Relaxed surfaces of Hf10Pt3B17 (Amm2)

Miller indices refer to the conventional cell with roughly a = 3.2 Å, b = 3.5 Å, c = 119.3 Å. A slab's termination, or an adsorbate's site, needn't be the most stable one. Unless it was free, the lattice is the bulk crystal's, which may come from another functional.

A (100) slab with B7Hf10Pt beyond the crystal's formula (B109Hf70Pt19), relaxed in r2SCAN:
198
Lattice="3.4945 0 0 1.7473 59.6495 0 0 0 24.4752" pbc="T T F"
Pt 3.494 58.457 7.316
Hf 3.494 2.741 7.446
Pt 1.747 23.084 7.445
Hf 3.495 55.211 7.397
B 1.747 0.985 7.514
Hf 3.495 8.114 7.481
Hf 3.494 19.18 7.539
B 1.747 20.806 7.524
Hf 1.747 26.207 7.513
Hf 1.747 31.901 7.548
Hf 1.747 37.176 7.474
Hf 1.747 42.585 7.475
Hf 1.747 47.833 7.537
B 1.747 4.563 7.606
B 1.747 6.279 7.596
B 1.747 9.963 7.598
B 1.747 11.724 7.581
Hf 3.495 13.389 7.555
B 3.494 33.564 7.58
B 3.494 35.328 7.596
B 3.494 39.017 7.595
B 3.495 40.737 7.597
B 3.495 44.422 7.592
B 3.495 46.18 7.569
Pt 1.747 56.644 8.665
Pt 3.494 24.858 8.8
Pt 1.747 53.722 8.766
Hf 3.494 21.831 8.986
B 3.495 48.922 9.048
Hf 1.747 59.567 8.956
B 1.747 1.803 9.067
B 1.747 3.597 9.083
Hf 3.494 5.412 9.081
B 1.747 7.232 9.083
B 1.747 9.022 9.084
Hf 3.495 10.841 9.058
B 1.747 12.663 9.121
B 1.747 14.458 9.067
Hf 3.495 16.305 9.08
B 1.747 18.153 9.066
B 1.747 19.951 9.106
B 3.495 27.193 9.055
Hf 1.747 28.98 9.056
B 3.494 30.837 9.069
B 3.494 32.625 9.12
Hf 1.747 34.447 9.053
B 3.494 36.267 9.082
B 3.494 38.06 9.078
Hf 1.747 39.879 9.076
B 3.495 41.696 9.079
B 3.495 43.489 9.083
Hf 1.747 45.307 9.06
B 3.495 47.127 9.109
Hf 1.747 50.785 9.054
Pt 3.495 52.194 10.499
B 1.747 0.882 10.642
B 1.747 15.399 10.63
B 1.747 17.225 10.632
Pt 1.747 23.235 10.635
Hf 1.747 26.233 10.634
B 3.495 28.065 10.634
B 3.495 29.893 10.63
B 3.494 49.853 10.618
Hf 3.495 55.179 10.57
Pt 3.494 58.16 10.607
Hf 3.494 2.668 10.672
B 1.747 4.491 10.667
B 1.747 6.314 10.672
Hf 3.494 8.125 10.671
B 1.747 9.933 10.68
B 1.747 11.75 10.68
Hf 3.495 13.588 10.662
Hf 3.495 19.046 10.654
B 1.747 20.86 10.668
Hf 1.747 31.703 10.657
B 3.494 33.538 10.68
B 3.494 35.356 10.679
Hf 1.747 37.161 10.669
B 3.494 38.971 10.668
B 3.495 40.786 10.668
Hf 1.747 42.596 10.668
B 3.495 44.405 10.68
B 3.495 46.222 10.677
Hf 1.747 48.066 10.654
B 1.747 1.749 12.238
B 1.747 3.578 12.238
Hf 3.494 5.4 12.238
B 1.747 7.217 12.238
B 1.747 9.032 12.238
Hf 3.495 10.852 12.238
B 1.747 12.667 12.238
B 1.747 14.493 12.238
Hf 3.495 16.313 12.238
B 1.747 18.135 12.238
B 1.747 19.972 12.238
Hf 3.495 21.84 12.238
Pt 3.494 24.825 12.238
B 3.495 27.174 12.238
Hf 1.747 28.968 12.238
B 3.494 30.793 12.238
B 3.494 32.618 12.238
Hf 1.747 34.439 12.238
B 3.494 36.255 12.238
B 3.494 38.067 12.238
Hf 1.747 39.879 12.238
B 3.495 41.693 12.238
B 3.495 43.506 12.238
Hf 1.747 45.329 12.238
B 3.495 47.142 12.238
B 3.495 48.978 12.238
Hf 1.747 50.825 12.238
Pt 1.747 53.749 12.238
Pt 1.747 56.55 12.238
Hf 1.747 59.515 12.238
B 1.747 0.882 13.834
Hf 3.494 2.668 13.803
B 1.747 4.491 13.808
B 1.747 6.314 13.803
Hf 3.494 8.125 13.804
B 1.747 9.933 13.795
B 1.747 11.75 13.795
Hf 3.495 13.588 13.814
B 1.747 15.399 13.845
B 1.747 17.225 13.843
Hf 3.495 19.046 13.821
B 1.747 20.86 13.807
Pt 1.747 23.235 13.84
Hf 1.747 26.233 13.841
B 3.495 28.065 13.841
B 3.495 29.893 13.846
Hf 1.747 31.703 13.818
B 3.494 33.538 13.795
B 3.494 35.356 13.796
Hf 1.747 37.161 13.807
B 3.494 38.971 13.807
B 3.495 40.786 13.807
Hf 1.747 42.596 13.807
B 3.495 44.405 13.796
B 3.495 46.222 13.799
Hf 1.747 48.066 13.821
B 3.494 49.853 13.857
Hf 3.495 55.179 13.905
Pt 3.494 58.16 13.868
Pt 3.495 52.194 13.976
B 1.747 1.803 15.408
B 1.747 3.597 15.392
Hf 3.494 5.412 15.394
B 1.747 7.232 15.392
B 1.747 9.022 15.391
Hf 3.495 10.841 15.417
B 1.747 12.663 15.354
B 1.747 14.458 15.408
Hf 3.495 16.305 15.395
B 1.747 18.153 15.409
B 1.747 19.951 15.369
B 3.495 27.193 15.42
Hf 1.747 28.98 15.419
B 3.494 30.837 15.406
B 3.494 32.625 15.355
Hf 1.747 34.447 15.422
B 3.494 36.267 15.394
B 3.494 38.06 15.397
Hf 1.747 39.879 15.399
B 3.495 41.696 15.397
B 3.495 43.489 15.392
Hf 1.747 45.307 15.415
B 3.495 47.127 15.366
B 3.495 48.922 15.427
Hf 1.747 50.785 15.421
Hf 3.494 21.831 15.489
Hf 1.747 59.567 15.519
Pt 3.494 24.858 15.675
Pt 1.747 53.722 15.709
Pt 1.747 56.644 15.81
B 1.747 4.563 16.869
B 1.747 6.279 16.88
B 1.747 9.963 16.877
B 1.747 11.724 16.894
Hf 3.495 13.389 16.921
Hf 3.494 19.18 16.936
Hf 1.747 31.901 16.927
B 3.494 33.564 16.895
B 3.494 35.328 16.88
B 3.494 39.017 16.881
B 3.495 40.737 16.878
B 3.495 44.422 16.883
B 3.495 46.18 16.906
Hf 1.747 47.833 16.938
B 1.747 0.985 16.961
Hf 3.494 2.741 17.029
Hf 3.495 8.114 16.995
B 1.747 20.806 16.951
Pt 1.747 23.084 17.03
Hf 1.747 26.207 16.963
Hf 1.747 37.176 17.001
Hf 1.747 42.585 17
Hf 3.495 55.211 17.078
Pt 3.494 58.457 17.159

A (100) slab with B5Hf10Pt3 beyond the crystal's formula (B107Hf70Pt21), relaxed in r2SCAN:
198
Lattice="3.4945 0 0 1.7473 59.6495 0 0 0 24.4752" pbc="T T F"
Pt 3.495 52.011 7.342
Hf 3.494 55.169 7.313
Pt 3.494 58.494 7.282
Hf 3.495 2.752 7.441
Pt 1.747 23.08 7.443
B 1.747 0.999 7.508
Hf 3.495 8.119 7.48
Hf 3.494 19.177 7.539
B 1.747 20.803 7.523
Hf 1.747 26.202 7.509
Hf 1.747 31.887 7.549
Hf 1.747 37.153 7.474
Hf 1.747 48.172 7.536
B 3.495 49.784 7.508
B 1.747 4.567 7.606
B 1.747 6.283 7.595
B 1.747 9.965 7.598
B 1.747 11.725 7.581
Hf 3.494 13.39 7.555
B 3.495 33.555 7.581
B 3.495 35.314 7.601
B 3.495 38.983 7.598
B 3.495 40.743 7.58
Hf 1.747 42.41 7.554
Pt 1.747 56.65 8.577
Pt 1.747 53.802 8.703
Pt 3.495 24.853 8.797
Hf 1.747 59.573 8.947
Hf 3.494 21.827 8.985
Hf 1.747 50.853 8.957
B 1.747 1.808 9.065
B 1.747 3.602 9.083
Hf 3.494 5.415 9.079
B 1.747 7.235 9.083
B 1.747 9.024 9.085
Hf 3.494 10.843 9.059
B 1.747 12.664 9.121
B 1.747 14.458 9.066
Hf 3.494 16.304 9.08
B 1.747 18.151 9.066
B 1.747 19.949 9.106
B 3.495 27.184 9.054
Hf 1.747 28.969 9.056
B 3.495 30.827 9.068
B 3.495 32.612 9.12
Hf 1.747 34.434 9.058
B 3.495 36.253 9.084
B 3.495 38.047 9.085
Hf 1.747 39.865 9.064
B 3.495 41.685 9.121
B 3.495 43.478 9.067
Hf 1.747 45.326 9.08
B 3.495 47.166 9.075
B 3.495 48.961 9.103
B 1.747 0.885 10.638
B 1.747 15.399 10.63
B 1.747 17.224 10.632
Pt 1.747 23.231 10.633
Hf 1.747 26.224 10.633
B 3.495 28.055 10.634
B 3.495 29.882 10.629
B 3.495 44.419 10.633
B 3.495 46.245 10.637
Pt 3.495 52.244 10.61
Hf 3.494 55.225 10.555
Pt 3.494 58.171 10.589
Hf 3.494 2.672 10.67
B 1.747 4.494 10.667
B 1.747 6.317 10.673
Hf 3.494 8.127 10.671
B 1.747 9.935 10.68
B 1.747 11.751 10.68
Hf 3.494 13.588 10.662
Hf 3.495 19.044 10.654
B 1.747 20.857 10.668
Hf 1.747 31.692 10.658
B 3.495 33.525 10.681
B 3.495 35.343 10.68
Hf 1.747 37.149 10.664
B 3.495 38.956 10.68
B 3.495 40.772 10.679
Hf 1.747 42.607 10.661
Hf 1.747 48.069 10.655
B 3.495 49.884 10.659
B 1.747 1.751 12.238
B 1.747 3.58 12.238
Hf 3.494 5.402 12.238
B 1.747 7.22 12.238
B 1.747 9.033 12.238
Hf 3.494 10.854 12.238
B 1.747 12.668 12.238
B 1.747 14.493 12.238
Hf 3.494 16.312 12.238
B 1.747 18.134 12.238
B 1.747 19.97 12.238
Hf 3.495 21.836 12.238
Pt 3.494 24.817 12.238
B 3.495 27.164 12.238
Hf 1.747 28.957 12.238
B 3.495 30.781 12.238
B 3.495 32.604 12.238
Hf 1.747 34.425 12.238
B 3.495 36.244 12.238
B 3.495 38.055 12.238
Hf 1.747 39.875 12.238
B 3.495 41.691 12.238
B 3.495 43.513 12.238
Hf 1.747 45.335 12.238
B 3.495 47.158 12.238
B 3.495 49.001 12.238
Hf 1.747 50.876 12.238
Pt 1.747 53.835 12.238
Pt 1.747 56.607 12.238
Hf 1.747 59.521 12.238
B 1.747 0.885 13.837
Hf 3.494 2.672 13.805
B 1.747 4.494 13.808
B 1.747 6.317 13.803
Hf 3.494 8.127 13.805
B 1.747 9.935 13.795
B 1.747 11.751 13.795
Hf 3.494 13.588 13.813
B 1.747 15.399 13.845
B 1.747 17.224 13.843
Hf 3.495 19.044 13.821
B 1.747 20.857 13.807
Pt 1.747 23.231 13.842
Hf 1.747 26.224 13.842
B 3.495 28.055 13.841
B 3.495 29.882 13.846
Hf 1.747 31.692 13.818
B 3.495 33.525 13.794
B 3.495 35.343 13.795
Hf 1.747 37.149 13.811
B 3.495 38.956 13.795
B 3.495 40.772 13.796
Hf 1.747 42.607 13.814
B 3.495 44.419 13.843
B 3.495 46.245 13.839
Hf 1.747 48.069 13.82
B 3.495 49.884 13.816
Pt 3.495 52.244 13.865
Hf 3.494 55.225 13.92
Pt 3.494 58.171 13.886
B 1.747 1.808 15.41
B 1.747 3.602 15.392
Hf 3.494 5.415 15.396
B 1.747 7.235 15.392
B 1.747 9.024 15.391
Hf 3.494 10.843 15.417
B 1.747 12.664 15.354
B 1.747 14.458 15.409
Hf 3.494 16.304 15.396
B 1.747 18.151 15.41
B 1.747 19.949 15.369
B 3.495 27.184 15.421
Hf 1.747 28.969 15.42
B 3.495 30.827 15.407
B 3.495 32.612 15.356
Hf 1.747 34.434 15.417
B 3.495 36.253 15.391
B 3.495 38.047 15.391
Hf 1.747 39.865 15.412
B 3.495 41.685 15.355
B 3.495 43.478 15.408
Hf 1.747 45.326 15.395
B 3.495 47.166 15.4
B 3.495 48.961 15.372
Hf 3.494 21.827 15.49
Hf 1.747 50.853 15.518
Hf 1.747 59.573 15.528
Pt 3.495 24.853 15.678
Pt 1.747 53.802 15.772
Pt 1.747 56.65 15.898
B 1.747 4.567 16.869
B 1.747 6.283 16.881
B 1.747 9.965 16.877
B 1.747 11.725 16.894
Hf 3.494 13.39 16.921
Hf 3.494 19.177 16.936
Hf 1.747 31.887 16.926
B 3.495 33.555 16.894
B 3.495 35.314 16.874
B 3.495 38.983 16.877
B 3.495 40.743 16.896
Hf 1.747 42.41 16.922
Hf 1.747 48.172 16.939
B 1.747 0.999 16.967
Hf 3.495 2.752 17.034
Hf 3.495 8.119 16.995
B 1.747 20.803 16.952
Pt 1.747 23.08 17.032
Hf 1.747 26.202 16.966
Hf 1.747 37.153 17.002
B 3.495 49.784 16.967
Pt 3.495 52.011 17.133
Hf 3.494 55.169 17.163
Pt 3.494 58.494 17.193

A (100) slab with B9Hf14Pt3 beyond the crystal's formula (B111Hf74Pt21), relaxed in r2SCAN:
206
Lattice="3.4945 0 0 1.7473 59.6495 0 0 0 27.6336" pbc="T T F"
Hf 1.747 50.762 7.546
Hf 3.495 21.823 7.626
Pt 3.495 52.208 8.759
Pt 3.495 58.499 8.85
Pt 1.747 23.247 8.874
Hf 3.495 55.062 8.89
Hf 3.494 2.736 9.021
Hf 1.747 47.934 9.037
B 3.495 49.755 9.027
B 1.747 0.986 9.087
Hf 3.494 8.102 9.059
Hf 3.494 13.383 9.133
B 1.747 20.769 9.074
Hf 1.747 26.105 9.123
Hf 1.747 31.925 9.128
Hf 1.747 37.205 9.054
Hf 1.747 42.615 9.057
B 1.747 4.553 9.182
B 1.747 6.272 9.172
B 1.747 9.952 9.179
B 1.747 11.714 9.161
Hf 3.495 19.096 9.15
B 3.495 33.589 9.158
B 3.495 35.35 9.177
B 3.495 39.038 9.174
B 3.494 40.757 9.177
B 3.494 44.439 9.172
B 3.494 46.175 9.162
Pt 1.747 56.616 10.084
Pt 1.747 53.794 10.442
Pt 3.495 24.836 10.527
Hf 1.747 59.562 10.531
B 1.747 1.794 10.646
Hf 3.495 10.831 10.636
Hf 3.495 21.785 10.649
B 3.495 27.218 10.626
Hf 1.747 28.996 10.637
B 3.494 30.861 10.646
Hf 1.747 34.472 10.63
Hf 1.747 45.329 10.637
B 3.495 48.944 10.615
Hf 1.747 50.797 10.59
B 1.747 3.59 10.661
Hf 3.494 5.401 10.655
B 1.747 7.22 10.662
B 1.747 9.01 10.663
B 1.747 12.65 10.701
B 1.747 14.439 10.653
Hf 3.494 16.277 10.661
B 1.747 18.126 10.655
B 1.747 19.941 10.663
B 3.494 32.648 10.698
B 3.495 36.292 10.661
B 3.495 38.084 10.659
Hf 1.747 39.9 10.656
B 3.495 41.718 10.659
B 3.494 43.506 10.666
B 3.495 47.133 10.672
Hf 3.495 55.242 12.148
B 1.747 0.878 12.218
Hf 3.494 2.661 12.248
B 1.747 4.481 12.246
Hf 3.495 8.113 12.249
Hf 3.494 13.566 12.242
B 1.747 15.378 12.216
B 1.747 17.208 12.215
Hf 3.494 19.036 12.234
B 1.747 20.859 12.244
Pt 1.747 23.241 12.205
Hf 1.747 26.271 12.234
B 3.494 28.095 12.208
B 3.495 29.92 12.206
Hf 1.747 31.731 12.236
Hf 1.747 37.183 12.248
B 3.495 38.993 12.247
B 3.495 40.809 12.248
B 3.495 44.427 12.25
B 3.494 46.255 12.248
Hf 1.747 48.075 12.222
B 3.495 49.874 12.217
Pt 3.494 52.227 12.155
Pt 3.495 58.159 12.166
B 1.747 6.303 12.251
B 1.747 9.919 12.259
B 1.747 11.735 12.259
B 3.495 33.562 12.259
B 3.494 35.38 12.258
Hf 1.747 42.618 12.253
B 1.747 1.741 13.817
B 1.747 3.569 13.817
Hf 3.494 5.39 13.817
B 1.747 7.205 13.817
B 1.747 9.017 13.817
Hf 3.495 10.836 13.817
B 1.747 12.652 13.817
B 1.747 14.479 13.817
Hf 3.494 16.301 13.817
B 1.747 18.115 13.817
B 1.747 19.96 13.817
Hf 3.495 21.809 13.817
Pt 3.494 24.839 13.817
B 3.495 27.205 13.817
Hf 1.747 29 13.817
B 3.494 30.821 13.817
B 3.494 32.643 13.817
Hf 1.747 34.464 13.817
B 3.495 36.279 13.817
B 3.495 38.09 13.817
Hf 1.747 39.904 13.817
B 3.495 41.713 13.817
B 3.495 43.532 13.817
Hf 1.747 45.345 13.817
B 3.495 47.164 13.817
B 3.494 48.99 13.817
Hf 1.747 50.858 13.817
Pt 1.747 53.819 13.817
Pt 1.747 56.6 13.817
Hf 1.747 59.514 13.817
B 1.747 0.878 15.416
Hf 3.494 2.661 15.386
B 1.747 4.481 15.388
B 1.747 6.303 15.383
Hf 3.495 8.113 15.384
B 1.747 9.919 15.375
B 1.747 11.735 15.374
Hf 3.494 13.566 15.391
B 1.747 15.378 15.418
B 1.747 17.208 15.419
Hf 3.494 19.036 15.4
B 1.747 20.859 15.389
Pt 1.747 23.241 15.429
Hf 1.747 26.271 15.4
B 3.494 28.095 15.425
B 3.495 29.92 15.428
Hf 1.747 31.731 15.398
B 3.495 33.562 15.375
B 3.494 35.38 15.376
Hf 1.747 37.183 15.386
B 3.495 38.993 15.387
B 3.495 40.809 15.385
Hf 1.747 42.618 15.381
B 3.495 44.427 15.384
B 3.494 46.255 15.385
Hf 1.747 48.075 15.411
B 3.495 49.874 15.416
Pt 3.494 52.227 15.479
Hf 3.495 55.242 15.485
Pt 3.495 58.159 15.468
B 1.747 12.65 16.933
B 3.494 32.648 16.936
B 1.747 1.794 16.987
B 1.747 3.59 16.973
Hf 3.494 5.401 16.978
B 1.747 7.22 16.971
B 1.747 9.01 16.97
Hf 3.495 10.831 16.998
B 1.747 14.439 16.981
Hf 3.494 16.277 16.972
B 1.747 18.126 16.979
B 1.747 19.941 16.97
Hf 3.495 21.785 16.984
B 3.495 27.218 17.007
Hf 1.747 28.996 16.997
B 3.494 30.861 16.988
Hf 1.747 34.472 17.003
B 3.495 36.292 16.973
B 3.495 38.084 16.975
Hf 1.747 39.9 16.978
B 3.495 41.718 16.975
B 3.494 43.506 16.968
Hf 1.747 45.329 16.996
B 3.495 47.133 16.962
B 3.495 48.944 17.018
Hf 1.747 50.797 17.043
Pt 3.495 24.836 17.106
Hf 1.747 59.562 17.103
Pt 1.747 53.794 17.192
Pt 1.747 56.616 17.55
B 1.747 0.986 18.546
B 1.747 4.553 18.451
B 1.747 6.272 18.462
B 1.747 9.952 18.454
B 1.747 11.714 18.472
Hf 3.494 13.383 18.501
Hf 3.495 19.096 18.484
Hf 1.747 26.105 18.511
Hf 1.747 31.925 18.505
B 3.495 33.589 18.475
B 3.495 35.35 18.457
B 3.495 39.038 18.46
B 3.494 40.757 18.457
B 3.494 44.439 18.462
B 3.494 46.175 18.471
Hf 3.494 2.736 18.612
Hf 3.494 8.102 18.575
B 1.747 20.769 18.56
Hf 1.747 37.205 18.58
Hf 1.747 42.615 18.577
Hf 1.747 47.934 18.596
B 3.495 49.755 18.607
Hf 3.495 55.062 18.743
Pt 1.747 23.247 18.76
Pt 3.495 58.499 18.784
Pt 3.495 52.208 18.874
Hf 3.495 21.823 20.008
Hf 1.747 50.762 20.088

A (100) slab with B15Hf18Pt beyond the crystal's formula (B117Hf78Pt19), relaxed in r2SCAN:
214
Lattice="3.4945 0 0 1.7473 59.6495 0 0 0 27.6336" pbc="T T F"
Hf 3.494 21.803 7.589
Hf 1.747 50.767 7.573
Hf 1.747 34.437 7.654
Hf 1.747 39.818 7.657
Pt 3.494 52.216 8.786
Pt 1.747 23.208 8.882
Hf 3.495 18.941 9.041
B 1.747 20.773 9.037
Hf 1.747 26.385 8.983
Hf 1.747 31.628 9.04
Hf 1.747 47.907 9.042
B 3.494 49.726 9.031
Hf 3.495 55.029 9.015
Hf 3.495 2.939 9.118
B 1.747 4.591 9.148
Hf 3.495 8.189 9.056
Hf 3.495 13.611 9.057
B 3.494 28.119 9.119
B 3.494 33.516 9.116
B 3.495 35.293 9.132
Hf 1.747 37.124 9.092
B 3.495 38.96 9.13
B 3.495 40.74 9.114
Hf 1.747 42.639 9.05
B 1.747 6.348 9.173
B 1.747 10.032 9.177
B 1.747 11.749 9.176
B 1.747 15.436 9.17
B 1.747 17.175 9.159
B 3.494 29.858 9.155
B 3.494 44.402 9.165
B 3.494 46.145 9.166
Pt 1.747 56.639 10.326
Pt 3.494 24.866 10.413
Pt 1.747 53.757 10.512
B 1.747 1.852 10.628
Hf 3.495 5.465 10.64
Hf 3.495 16.325 10.634
B 1.747 19.938 10.622
Hf 3.495 21.783 10.611
B 3.494 27.17 10.633
Hf 1.747 28.962 10.629
B 3.495 32.568 10.646
B 3.494 41.682 10.65
Hf 1.747 45.29 10.637
B 3.494 48.909 10.617
Hf 1.747 50.766 10.605
Hf 1.747 59.641 10.628
B 1.747 3.645 10.688
B 1.747 7.282 10.663
B 1.747 9.074 10.66
Hf 3.495 10.892 10.652
B 1.747 12.712 10.658
B 1.747 14.5 10.665
B 1.747 18.127 10.67
B 3.494 30.767 10.675
Hf 1.747 34.396 10.674
B 3.495 36.222 10.675
B 3.495 38.029 10.674
Hf 1.747 39.856 10.674
B 3.494 43.482 10.682
B 3.494 47.096 10.678
Pt 3.495 58.226 12.053
B 1.747 0.92 12.196
Hf 3.495 2.707 12.234
Hf 3.495 8.175 12.248
B 1.747 9.985 12.248
B 1.747 11.801 12.248
B 1.747 15.419 12.248
B 1.747 17.245 12.248
Hf 3.495 19.062 12.224
B 1.747 20.86 12.224
Pt 1.747 23.243 12.154
Hf 1.747 26.172 12.19
B 3.494 28.031 12.239
B 3.494 29.862 12.248
Hf 1.747 31.674 12.233
Hf 1.747 37.125 12.231
Hf 1.747 42.574 12.234
Hf 1.747 48.037 12.224
B 3.494 49.836 12.22
Pt 3.495 52.195 12.19
Hf 3.495 55.272 12.181
B 1.747 4.55 12.256
B 1.747 6.368 12.259
Hf 3.495 13.611 12.252
B 3.495 33.487 12.252
B 3.495 35.308 12.255
B 3.495 38.941 12.254
B 3.495 40.761 12.251
B 3.494 44.385 12.252
B 3.495 46.216 12.251
B 1.747 1.793 13.817
B 1.747 3.631 13.817
Hf 3.495 5.443 13.817
B 1.747 7.267 13.817
B 1.747 9.08 13.817
Hf 3.495 10.896 13.817
B 1.747 12.705 13.817
B 1.747 14.524 13.817
Hf 3.495 16.335 13.817
B 1.747 18.152 13.817
B 1.747 19.975 13.817
Hf 3.495 21.838 13.817
Pt 3.494 24.793 13.817
B 3.495 27.132 13.817
Hf 1.747 28.928 13.817
B 3.495 30.757 13.817
B 3.495 32.578 13.817
Hf 1.747 34.394 13.817
B 3.495 36.213 13.817
B 3.495 38.037 13.817
Hf 1.747 39.855 13.817
B 3.494 41.667 13.817
B 3.494 43.488 13.817
Hf 1.747 45.304 13.817
B 3.494 47.121 13.817
B 3.494 48.949 13.817
Hf 1.747 50.813 13.817
Pt 1.747 53.853 13.817
Pt 1.747 56.687 13.817
Hf 1.747 59.594 13.817
B 1.747 0.92 15.438
Hf 3.495 2.707 15.399
B 1.747 4.55 15.377
B 1.747 6.368 15.375
Hf 3.495 8.175 15.386
B 1.747 9.985 15.386
B 1.747 11.801 15.386
Hf 3.495 13.611 15.382
B 1.747 15.419 15.385
B 1.747 17.245 15.386
Hf 3.495 19.062 15.409
B 1.747 20.86 15.409
Hf 1.747 26.172 15.444
B 3.494 28.031 15.394
B 3.494 29.862 15.386
Hf 1.747 31.674 15.4
B 3.495 33.487 15.382
B 3.495 35.308 15.379
Hf 1.747 37.125 15.402
B 3.495 38.941 15.379
B 3.495 40.761 15.382
Hf 1.747 42.574 15.399
B 3.494 44.385 15.381
B 3.495 46.216 15.382
Hf 1.747 48.037 15.409
B 3.494 49.836 15.414
Pt 3.495 52.195 15.443
Pt 1.747 23.243 15.48
Hf 3.495 55.272 15.453
Pt 3.495 58.226 15.581
B 1.747 3.645 16.945
B 1.747 1.852 17.005
Hf 3.495 5.465 16.994
B 1.747 7.282 16.97
B 1.747 9.074 16.974
Hf 3.495 10.892 16.982
B 1.747 12.712 16.976
B 1.747 14.5 16.969
Hf 3.495 16.325 17
B 1.747 18.127 16.964
B 1.747 19.938 17.011
Hf 3.495 21.783 17.023
B 3.494 27.17 17.001
Hf 1.747 28.962 17.005
B 3.494 30.767 16.959
B 3.495 32.568 16.987
Hf 1.747 34.396 16.96
B 3.495 36.222 16.959
B 3.495 38.029 16.959
Hf 1.747 39.856 16.959
B 3.494 41.682 16.984
B 3.494 43.482 16.951
Hf 1.747 45.29 16.996
B 3.494 47.096 16.956
B 3.494 48.909 17.016
Hf 1.747 50.766 17.028
Hf 1.747 59.641 17.006
Pt 1.747 53.757 17.121
Pt 3.494 24.866 17.221
Pt 1.747 56.639 17.308
Hf 3.495 2.939 18.516
B 1.747 4.591 18.486
B 1.747 6.348 18.461
B 1.747 10.032 18.456
B 1.747 11.749 18.457
B 1.747 15.436 18.464
B 1.747 17.175 18.474
B 3.494 28.119 18.515
B 3.494 29.858 18.479
B 3.494 33.516 18.518
B 3.495 35.293 18.501
Hf 1.747 37.124 18.541
B 3.495 38.96 18.504
B 3.495 40.74 18.52
B 3.494 44.402 18.469
B 3.494 46.145 18.468
Hf 3.495 8.189 18.578
Hf 3.495 13.611 18.577
Hf 3.495 18.941 18.593
B 1.747 20.773 18.597
Hf 1.747 31.628 18.593
Hf 1.747 42.639 18.583
Hf 1.747 47.907 18.591
B 3.494 49.726 18.603
Hf 3.495 55.029 18.618
Hf 1.747 26.385 18.651
Pt 1.747 23.208 18.752
Pt 3.494 52.216 18.848
Hf 3.494 21.803 20.045
Hf 1.747 34.437 19.98
Hf 1.747 39.818 19.977
Hf 1.747 50.767 20.061
